Relaxed surfaces of Al4CO4 (Cmc21)

Miller indices refer to the conventional cell with roughly a = 5.7 Å, b = 8.5 Å, c = 9.1 Å. A slab's termination, or an adsorbate's site, needn't be the most stable one. Unless it was free, the lattice is the bulk crystal's, which may come from another functional.

A (010) slab (24 Al, 6 C and 24 O atoms), relaxed in r2SCAN:
54
Lattice="5.7377 0 0 0 9.0948 0 0 0 27.664" pbc="T T F"
O 0 5.335 7.337
C 2.869 7.386 7.842
Al 1.33 6.374 8.107
Al 4.408 6.374 8.107
Al 0 4.176 8.788
O 0 7.289 8.932
Al 2.869 8.681 9.144
O 1.507 4.91 9.224
O 4.231 4.91 9.224
O 0 2.673 9.734
O 1.485 0.309 10.022
O 4.252 0.309 10.022
Al 2.869 4.597 10.24
Al 0 8.352 10.311
Al 1.319 1.939 10.804
Al 4.419 1.939 10.804
C 2.869 2.957 11.251
O 2.869 5.965 11.374
O 0 1.494 12.003
C 0 7.572 12.104
Al 1.546 6.531 12.488
Al 4.192 6.531 12.488
Al 2.869 3.918 12.972
Al 0 0.102 13.198
O 2.869 7.372 13.347
O 1.391 4.944 13.354
O 4.347 4.944 13.354
O 1.391 0.396 14.31
O 4.347 0.396 14.31
O 2.869 2.825 14.317
Al 0 4.65 14.466
Al 2.869 8.465 14.692
Al 1.546 1.983 15.176
Al 4.192 1.983 15.176
C 0 3.025 15.56
O 0 6.041 15.661
O 2.869 1.417 16.289
C 2.869 7.504 16.413
Al 1.319 6.486 16.86
Al 4.419 6.486 16.86
Al 2.869 0.05 17.424
Al 0 3.805 17.353
O 1.485 4.857 17.642
O 4.252 4.857 17.642
O 0 7.22 17.93
O 1.507 0.362 18.44
O 4.231 0.362 18.44
Al 2.869 4.134 18.52
O 0 2.742 18.732
Al 0 8.724 18.876
Al 1.33 1.826 19.557
Al 4.408 1.826 19.557
C 2.869 2.838 19.821
O 0 0.787 20.327

A (021) slab (24 Al, 6 C and 24 O atoms), relaxed in r2SCAN with the first 18 atoms held:
54
Lattice="5.7377 0 0 -2.8689 10.047 0 0 0 24.8597" pbc="T T F"
O 0 8.316 10.825
Al 0 0.786 11.122
O 1.464 1.858 11.283
O 4.274 1.858 11.283
Al 0 5.638 11.486
Al -1.313 8.253 12.122
Al 1.313 8.253 12.122
O -1.464 6.448 12.208
O 1.464 6.448 12.208
O 0 4.068 12.254
C 2.869 9.318 12.329
Al 1.313 2.946 12.727
Al 4.425 2.946 12.727
Al 2.869 5.708 13.059
O 0 8.606 13.287
C 2.869 3.785 13.414
O 0 1.988 13.604
Al 0 0.226 14.035
O 2.869 9.463 7.086
Al 2.869 2.698 7.427
O 1.444 3.63 7.359
O 4.294 3.63 7.359
Al 2.869 7.71 7.867
O 2.869 5.977 8.136
Al -1.553 10.007 8.249
Al 1.553 10.007 8.249
C 2.869 1.048 8.417
O -1.343 8.225 8.529
O 1.343 8.225 8.529
Al 1.532 4.768 8.662
Al 4.206 4.768 8.662
Al 0 7.416 9.284
O 0 0.406 9.407
C 0 5.537 9.546
O 2.869 3.869 9.688
Al 2.869 2.103 10.132
O 2.869 6.478 14.716
Al 0 9.094 14.921
O 1.408 0.046 15.181
O 4.33 0.046 15.181
Al 2.869 3.838 15.345
O 2.869 2.259 16.121
O 1.403 4.656 16.11
O 4.335 4.656 16.11
Al -1.63 6.458 16.084
Al 1.63 6.458 16.084
C 0 7.476 16.088
Al 1.525 1.192 16.61
Al 4.212 1.192 16.61
Al 0 3.693 16.603
O 2.869 6.925 17.223
C 0 1.987 17.28
O 2.869 0.19 17.541
Al 0 8.535 17.594
